Relaxed structures: P63/mmc ScAl3C3(10-10) on Fm-3m Li2O(111)

1 cell of ScAl3C3(10-10) on 6 of Li2O(111), with [1-210] along [10-1]; the film is strained by +0.5% and −3.4% in the plane and +0.9% along its normal. The learned potential PET-MAD placed the film on the substrate, for up to three pairs of terminations. DFT then relaxed up to 6 Å on each side of the interface, with the rest of the substrate held and the rest of the film rigid, and the same atoms of each slab alone.

The interface (48 Al, 48 C, 84 Li, 42 O and 16 Sc atoms), relaxed in r2SCAN+rVV10:
238
Lattice="3.2277 0 0 0 16.7718 0 0 0 56" pbc="T T F"
Li 0.002 1.861 6.564
Li 1.616 4.657 6.564
Li 0.002 7.452 6.564
Li 1.616 10.247 6.564
Li 0.002 13.042 6.564
Li 1.616 15.838 6.564
O 0.003 -0.001 7.191
O 1.616 2.794 7.191
O 0.003 5.589 7.191
O 1.616 8.385 7.191
O 0.003 11.18 7.191
O 1.616 13.975 7.191
Li 1.618 0.932 7.85
Li 0.004 3.727 7.85
Li 1.618 6.522 7.85
Li 0.004 9.318 7.85
Li 1.618 12.113 7.85
Li 0.004 14.908 7.85
Li 1.614 2.793 9.162
Li 0 5.588 9.162
Li 1.614 8.383 9.162
Li 0 11.179 9.162
Li 1.614 13.974 9.162
Li 0 16.769 9.162
O 1.619 0.931 9.819
O 0.005 3.727 9.819
O 1.619 6.522 9.819
O 0.005 9.317 9.819
O 1.619 12.112 9.819
O 0.005 14.908 9.819
Li 0.001 1.862 10.465
Li 1.615 4.657 10.465
Li 0.001 7.452 10.465
Li 1.615 10.248 10.465
Li 0.001 13.043 10.465
Li 1.615 15.838 10.465
Li 1.614 0.932 11.771
Li 0 3.727 11.771
Li 1.614 6.522 11.771
Li 0 9.318 11.771
Li 1.614 12.113 11.771
Li 0 14.908 11.771
O 0 1.863 12.43
O 1.614 4.659 12.43
O 0 7.454 12.43
O 1.614 10.249 12.43
O 0 13.045 12.43
O 1.614 15.84 12.43
Li 0 0 13.089
Li 1.614 2.795 13.089
Li 0 5.591 13.089
Li 1.614 8.386 13.089
Li 0 11.181 13.089
Li 1.614 13.976 13.089
Li 0 1.863 14.406
Li 1.614 4.659 14.406
Li 0 7.454 14.406
Li 1.614 10.249 14.406
Li 0 13.045 14.406
Li 1.614 15.84 14.406
O 0 0 15.065
O 1.614 2.795 15.065
O 0 5.591 15.065
O 1.614 8.386 15.065
O 0 11.181 15.065
O 1.614 13.976 15.065
Li 1.614 0.932 15.724
Li 0 3.727 15.724
Li 1.614 6.522 15.724
Li 0 9.318 15.724
Li 1.614 12.113 15.724
Li 0 14.908 15.724
Li 0 0 17.042
Li 1.614 2.795 17.042
Li 0 5.591 17.042
Li 1.614 8.386 17.042
Li 0 11.181 17.042
Li 1.614 13.976 17.042
O 1.614 0.932 17.701
O 0 3.727 17.701
O 1.614 6.522 17.701
O 0 9.318 17.701
O 1.614 12.113 17.701
O 0 14.908 17.701
Li 0 1.863 18.359
Li 1.614 4.659 18.359
Li 0 7.454 18.359
Li 1.614 10.249 18.359
Li 0 13.045 18.359
Li 1.614 15.84 18.359
Li 1.614 12.073 19.64
Li 0 14.916 19.639
Li 1.614 0.983 19.668
Li 0 3.729 19.726
Li 1.614 6.552 19.743
Li 0 9.259 19.685
O 0 12.982 20.222
O 1.614 15.912 20.293
O 0 1.842 20.4
O 1.614 4.642 20.383
O 0 7.465 20.394
O 1.614 10.251 20.366
Li 1.614 13.979 20.772
Li 0 0.002 20.86
Li 0 11.077 20.922
Li 1.614 2.779 21.091
Li 0 5.586 21.056
Li 1.614 8.479 21.137
Li 0 12.942 22.127
Li 1.614 4.643 22.401
Li 0 7.447 22.388
Li 1.614 15.897 22.391
Li 0 1.815 22.483
O 1.613 14.04 22.503
Li 1.614 10.424 22.842
O 0 5.571 23.048
O 1.614 2.734 23.083
O 1.614 8.391 23.103
Li 3.227 14.634 23.226
O 0 11.27 23.443
O 3.227 16.622 23.407
Li 1.614 6.503 23.733
Li 0 3.73 23.777
Li 0 9.142 23.912
Li 1.613 13.062 23.918
Li 1.613 1.037 24.104
Al 3.227 11.739 25.244
C 3.227 13.845 25.168
Al 3.227 15.954 25.187
C 1.613 10.995 26.235
Al 1.613 14.023 26.192
C 1.613 16.636 26.154
Sc 3.227 1.329 27.194
Sc 3.227 9.716 27.27
C 1.613 2.646 28.083
Al 1.613 6.144 28.103
Al 1.613 11.921 28.108
C 1.613 13.93 28.12
Al 1.613 15.964 28.11
C 1.613 8.177 28.198
Al 3.227 3.568 28.84
C 3.227 5.584 28.95
C 3.227 11.162 29.113
Al 3.227 14.017 29.117
C 3.227 16.66 29.101
Al 3.227 7.66 29.259
Sc 1.613 1.445 30.01
Sc 1.613 9.818 30.143
Al 3.227 5.303 30.942
C 3.227 2.957 30.957
Al 3.227 11.951 31.039
C 3.227 13.952 31.031
Al 3.227 15.986 31.034
C 3.227 8.396 31.086
Al 1.613 3.539 31.996
C 1.613 5.563 32.004
Al 1.614 7.587 31.994
C 1.613 11.203 32.025
Al 1.613 13.95 32.036
C 1.613 16.694 32.025
Sc 3.226 1.369 32.976
Sc 0 9.756 32.974
C 1.612 2.817 33.926
Al 1.614 5.564 33.914
C 1.614 8.307 33.925
C 1.613 13.949 33.946
Al 1.614 11.926 33.956
Al 1.613 15.972 33.955
Al 3.227 3.539 34.916
C 3.227 5.563 34.924
Al 0 7.587 34.915
C 3.227 11.203 34.945
C 3.227 16.694 34.945
Al 3.227 13.95 34.957
Sc 1.612 1.369 35.897
Sc 1.614 9.756 35.894
C 3.226 2.817 36.847
Al 0 5.564 36.835
C 0 8.307 36.845
Al 0 11.926 36.876
C 3.227 13.949 36.867
Al 3.227 15.972 36.876
Al 1.613 3.539 37.837
C 1.613 5.563 37.845
Al 1.614 7.587 37.835
C 1.613 11.203 37.866
Al 1.613 13.95 37.877
C 1.613 16.694 37.866
Sc 3.226 1.369 38.817
Sc 0 9.756 38.815
C 1.612 2.817 39.767
Al 1.614 5.564 39.755
C 1.614 8.307 39.766
Al 1.614 11.926 39.797
C 1.613 13.949 39.787
Al 1.613 15.972 39.797
Al 3.227 3.539 40.758
C 3.227 5.563 40.766
Al 0 7.587 40.756
C 3.227 11.203 40.786
Al 3.227 13.95 40.798
C 3.227 16.694 40.787
Sc 1.612 1.369 41.738
Sc 1.614 9.756 41.736
C 3.226 2.817 42.688
Al 0 5.564 42.676
C 0 8.307 42.687
Al 0 11.926 42.717
C 3.227 13.949 42.708
Al 3.227 15.972 42.717
C 1.613 0.003 43.623
Al 1.613 3.562 43.67
C 1.613 5.567 43.668
Al 1.613 7.601 43.657
C 1.614 11.342 43.766
Al 1.613 13.7 43.787
Sc 3.227 1.417 44.56
Sc 0 9.819 44.697
Al 1.613 16.065 45.451
C 1.613 2.743 45.587
Al 1.613 5.683 45.568
C 1.613 8.251 45.602
C 1.613 13.981 45.784
Al 1.612 11.938 45.887
Al 3.227 3.554 46.53
C 3.227 5.544 46.548
C 3.227 16.581 46.538
Al 3.227 7.564 46.58
C 3.226 10.996 46.637
Al 3.226 14.558 46.615
Sc 1.613 1.32 47.472
Sc 1.612 9.723 47.56
C 0 2.71 48.433
Al 3.226 5.591 48.496
C 0 8.19 48.53
Al 1.613 3.572 49.205
Al 1.613 7.424 49.33
C 1.612 5.482 49.485

The strained slab of P63/mmc ScAl3C3(10-10) alone (48 Al, 48 C and 16 Sc atoms), relaxed in r2SCAN+rVV10:
112
Lattice="3.2277 0 0 0 16.7718 0 0 0 38.4" pbc="T T F"
C 3.227 13.853 7.038
Al 3.227 15.801 7.196
Al 3.227 11.94 7.314
Al 1.613 13.965 8.037
C 1.613 16.569 8.005
C 1.613 11.073 8.107
Sc 3.227 1.336 8.998
Sc 3.227 9.695 9.089
C 1.613 2.615 9.921
Al 1.613 6.137 9.94
C 1.613 8.176 10.023
Al 1.613 11.923 10.01
C 1.613 13.915 9.984
Al 1.613 15.943 9.958
Al 3.227 3.546 10.679
C 3.227 5.571 10.785
C 3.227 16.623 10.945
C 3.227 11.125 10.961
Al 3.227 14.054 10.973
Al 3.227 7.654 11.095
Sc 1.613 1.427 11.845
Sc 1.613 9.796 11.99
C 3.227 2.941 12.796
Al 3.227 5.289 12.783
C 3.227 8.376 12.928
Al 3.227 11.935 12.883
C 3.227 13.935 12.881
Al 3.227 15.973 12.889
Al 1.613 3.523 13.84
C 1.613 5.546 13.848
Al 1.614 7.57 13.838
C 1.613 11.187 13.869
Al 1.613 13.933 13.88
C 1.613 16.677 13.869
Sc 3.226 1.353 14.82
Sc 0 9.739 14.818
C 1.612 2.801 15.77
Al 1.614 5.548 15.758
C 1.614 8.291 15.769
Al 1.614 11.909 15.799
C 1.613 13.932 15.79
Al 1.613 15.955 15.799
Al 3.227 3.523 16.76
C 3.227 5.546 16.768
Al 0 7.57 16.759
C 3.227 11.187 16.789
Al 3.227 13.933 16.801
C 3.227 16.677 16.789
Sc 1.612 1.353 17.741
Sc 1.614 9.739 17.738
C 3.226 2.801 18.691
Al 0 5.548 18.679
C 0 8.291 18.689
Al 0 11.909 18.72
C 3.227 13.932 18.711
Al 3.227 15.955 18.72
Al 1.613 3.523 19.681
C 1.613 5.546 19.689
Al 1.614 7.57 19.679
C 1.613 11.187 19.71
Al 1.613 13.933 19.721
C 1.613 16.677 19.71
Sc 3.226 1.353 20.661
Sc 0 9.739 20.659
C 1.612 2.801 21.611
Al 1.614 5.548 21.599
C 1.614 8.291 21.61
Al 1.614 11.909 21.641
C 1.613 13.932 21.631
Al 1.613 15.955 21.641
Al 3.227 3.523 22.602
C 3.227 5.546 22.61
Al 0 7.57 22.6
C 3.227 11.187 22.631
Al 3.227 13.933 22.642
C 3.227 16.677 22.631
Sc 1.612 1.353 23.582
Sc 1.614 9.739 23.58
C 3.226 2.801 24.532
Al 0 5.548 24.52
C 0 8.291 24.531
Al 0 11.909 24.561
C 3.227 13.932 24.552
Al 3.227 15.955 24.561
Al 1.613 3.546 25.514
C 1.613 5.55 25.512
Al 1.613 7.584 25.502
C 1.613 16.759 25.467
C 1.614 11.326 25.61
Al 1.613 13.683 25.631
Sc 3.227 1.401 26.404
Sc 0 9.803 26.541
Al 1.613 16.049 27.295
C 1.613 2.726 27.431
Al 1.613 5.666 27.412
C 1.613 8.234 27.446
C 1.613 13.964 27.628
Al 1.612 11.922 27.731
Al 3.227 3.538 28.374
C 3.227 5.527 28.392
Al 3.227 7.548 28.424
C 3.227 16.565 28.382
C 3.226 10.979 28.481
Al 3.226 14.541 28.459
Sc 1.613 1.303 29.316
Sc 1.612 9.706 29.404
C 0 2.694 30.277
Al 3.226 5.575 30.34
C 0 8.173 30.374
Al 1.613 3.555 31.049
Al 1.613 7.407 31.174
C 1.612 5.465 31.329
